Relaxed structures from a DFT study of an extra Cl atom in amorphous Ta4N5

They can include metastable forms, forms that only their symmetry keeps from distorting, and reference structures, such as a clean host or a free molecule. Many lattices were held, and may come from another functional. Learned potentials proposed many of the starting structures, and made any amorphous part.

A cell of the glass after its guest was taken out (65 N and 52 Ta atoms), relaxed in r2SCAN:
117
Lattice="11.4578 0.0755 -0.0784 0.0746 11.0263 -0.0759 -0.0789 -0.076 11.0974" pbc="T T T"
N 3.639 3.112 0.035
Ta 6.362 7.702 0.123
Ta 4.43 5.256 0.228
Ta 9.774 10.109 0.249
Ta 10.793 4.817 0.269
N 0.31 6.613 0.32
Ta 0.875 8.623 0.419
N 8.135 8.612 0.523
Ta 3.827 8.76 0.631
N 1.488 1.61 0.766
N 3.786 10.754 0.762
N 6.681 0.779 0.863
Ta 5.489 2.568 0.945
N 10.423 1.006 1.084
N 6.337 5.919 1.105
Ta 9.965 7.512 1.181
Ta 8.485 1.926 1.298
N 1.215 4.138 1.296
Ta 8.253 5.052 1.66
N 2.496 7.892 1.791
N 0.973 10.044 1.833
N 9.886 3.805 1.926
N 5.62 8.78 1.93
N 3.521 5.374 2.033
Ta 1.492 6.1 1.965
Ta 0.069 2.534 2.101
N 6.927 3.341 2.059
Ta 3.011 3.426 2.242
Ta 5.345 10.961 2.215
N 4.126 1.711 2.313
N 9.682 9.509 2.28
Ta 2.299 0.449 2.412
Ta 7.669 8.85 2.575
N 8.607 6.963 2.744
Ta 5.63 4.835 2.902
Ta 10.969 10.982 2.949
N 8.972 1.537 3.301
Ta 1.502 8.818 3.42
Ta 10.246 5.235 3.514
N 7.785 4.883 3.741
N 0.76 6.086 3.735
Ta 10.273 8.159 3.957
Ta 5.188 8.468 3.999
Ta 7.38 2.765 4.087
N 11.355 3.546 4.135
N 5.424 6.454 4.144
N 2.837 3.456 4.213
N 1.366 10.835 4.181
Ta 4.616 1.855 4.337
N 5.2 10.672 4.315
Ta 1.373 1.996 4.616
N 8.467 8.879 4.564
Ta 7.604 6.832 4.682
N 3.239 8.531 4.677
N 5.481 3.743 4.804
Ta 9.911 1.922 5.048
Ta 3.28 10.525 5.113
Ta 7.15 10.235 5.232
N 9.792 6.444 5.276
N 0.557 8.361 5.29
Ta 1.128 4.909 5.398
N 6.53 1.515 5.745
N 8.595 3.36 5.75
Ta 11.437 10.455 5.736
N 3.094 1.532 5.833
N 6.141 8.271 5.807
N 9.233 0.227 5.93
N 3.019 5.668 5.911
Ta 3.419 3.596 6.235
Ta 5.212 6.238 6.227
Ta 2.347 7.472 6.182
N 0.235 1.45 6.294
N 7.161 5.686 6.356
Ta 6.589 3.564 6.601
Ta 11.021 7.353 6.778
N 1.951 10.166 6.846
N 11.347 4.822 6.857
Ta 9.245 4.957 6.897
N 4.551 10.574 7.088
N 7.279 10.135 7.252
N 4.896 4.597 7.481
N 10.76 9.438 7.463
N 4.159 7.529 7.568
Ta 5.983 0.985 7.704
Ta 2.987 0.838 7.757
Ta 0.253 2.873 7.771
Ta 9.197 10.819 7.8
Ta 5.611 9.134 7.858
N 9.566 6.718 8.04
N 1.282 7.45 7.998
N 2.385 2.925 8.113
N 7.994 4.185 8.326
N 10.431 1.28 8.473
Ta 1.115 9.505 8.604
N 7.704 1.17 8.919
Ta 4.338 3.352 8.946
Ta 2.994 7.004 9.089
Ta 9.083 2.671 9.212
N 1.776 0.334 9.306
N 4.544 1.273 9.257
N 7 6.897 9.408
N 8.734 9.641 9.469
Ta 8.812 7.595 9.569
N 11.082 3.512 9.715
N 2.86 5.098 9.712
N 5.712 9.313 9.885
Ta 7.365 4.943 10.015
N 2.342 8.639 10.099
Ta 7.107 10.748 10.131
N 11.395 10.076 10.181
Ta -0.054 1.03 10.386
Ta 1.647 3.556 10.367
N 5.734 3.885 10.392
N 4.37 7.045 10.625
Ta 3.007 1.027 10.671
N 9.023 5.965 10.935
N 8.378 3.352 11.001

A cell of the glass after its guest was taken out (65 N and 52 Ta atoms), relaxed in r2SCAN:
117
Lattice="11.4578 0.0755 -0.0784 0.0746 11.0263 -0.0759 -0.0789 -0.076 11.0974" pbc="T T T"
N 3.673 3.091 0.034
N 8.677 3.412 -0.017
Ta 6.346 7.705 0.076
Ta 10.769 4.757 0.153
Ta 4.452 5.222 0.214
Ta 9.713 10.129 0.23
N 0.194 6.561 0.472
Ta 0.85 8.635 0.469
N 8.054 8.641 0.556
N 1.477 1.643 0.747
Ta 3.763 8.719 0.699
N 6.576 0.738 0.842
N 3.728 10.707 0.788
Ta 5.434 2.553 1.046
N 10.386 1.066 1.118
N 6.369 5.894 1.05
Ta 9.926 7.6 1.135
N 1.215 4.201 1.22
Ta 8.364 1.757 1.298
Ta 8.236 4.971 1.606
N 0.939 10.049 1.826
N 2.447 7.88 1.874
N 5.544 8.687 1.919
N 7.002 3.332 2.01
N 10.135 4.262 2.015
N 3.538 5.374 2.019
Ta 1.467 6.102 2.017
Ta 0.088 2.566 2.071
Ta 2.959 3.452 2.225
N 4 1.71 2.307
N 9.631 9.511 2.312
Ta 5.221 11.015 2.338
Ta 2.25 0.463 2.387
Ta 7.63 8.863 2.619
N 8.694 6.941 2.785
Ta 5.64 4.861 2.886
Ta 10.948 11.007 2.926
N 8.865 1.458 3.265
Ta 1.489 8.864 3.466
N 0.424 6.035 3.628
N 7.694 4.915 3.715
N 6.549 10.219 3.713
Ta 9.813 4.909 3.936
Ta 10.297 8.089 3.917
Ta 7.36 2.797 4.065
N 5.414 6.498 4.078
Ta 5.183 8.537 4.081
N 2.749 3.537 4.227
N 11.318 3.48 4.233
N 1.36 10.857 4.184
Ta 4.483 2.104 4.308
Ta 1.351 1.99 4.613
N 3.233 8.572 4.673
N 8.532 8.808 4.712
N 5.498 3.883 4.844
Ta 7.555 6.879 4.752
Ta 9.975 1.963 4.914
Ta 3.32 10.616 5.033
Ta 1.101 4.945 5.344
N 9.757 6.441 5.341
N 0.545 8.363 5.291
Ta 7.718 10.558 5.316
N 8.738 3.535 5.557
N 6.612 1.61 5.745
Ta 11.431 10.481 5.738
N 3.089 1.576 5.814
N 2.969 5.717 5.861
N 6.053 8.093 5.88
N 9.357 0.321 6.027
Ta 5.135 6.186 6.136
Ta 2.351 7.537 6.187
N 0.263 1.434 6.292
Ta 3.294 3.617 6.306
N 7.133 5.686 6.37
Ta 6.534 3.653 6.625
Ta 11.027 7.337 6.795
N 11.395 4.874 6.864
Ta 9.299 4.972 6.936
N 1.944 10.14 6.863
N 4.573 10.602 6.946
N 7.314 10.11 7.151
N 4.83 4.568 7.485
N 10.754 9.418 7.47
Ta 5.971 0.99 7.64
N 4.127 7.522 7.574
Ta 2.968 0.809 7.721
Ta 0.244 2.892 7.724
Ta 5.592 9.126 7.717
Ta 9.251 10.831 7.93
N 1.28 7.425 8.018
N 2.385 2.874 8.139
N 9.626 6.701 8.134
N 7.997 4.131 8.329
N 10.481 1.284 8.456
Ta 1.1 9.498 8.621
N 7.694 1.18 8.899
Ta 4.388 3.292 8.963
Ta 2.988 6.995 9.096
N 4.545 1.185 9.237
Ta 9.104 2.663 9.213
N 1.759 0.308 9.317
N 7.004 6.846 9.426
N 8.653 9.639 9.489
Ta 8.802 7.592 9.59
N 11.153 3.449 9.683
N 2.896 5.081 9.71
N 5.704 9.253 9.771
Ta 7.374 4.916 10.051
N 2.306 8.611 10.134
Ta 6.985 10.752 10.069
N 11.348 10.069 10.198
Ta 11.365 1.111 10.34
Ta 1.718 3.491 10.335
N 5.789 3.799 10.412
Ta 3.03 0.99 10.63
N 4.328 7.052 10.691
N 9.02 5.947 10.97
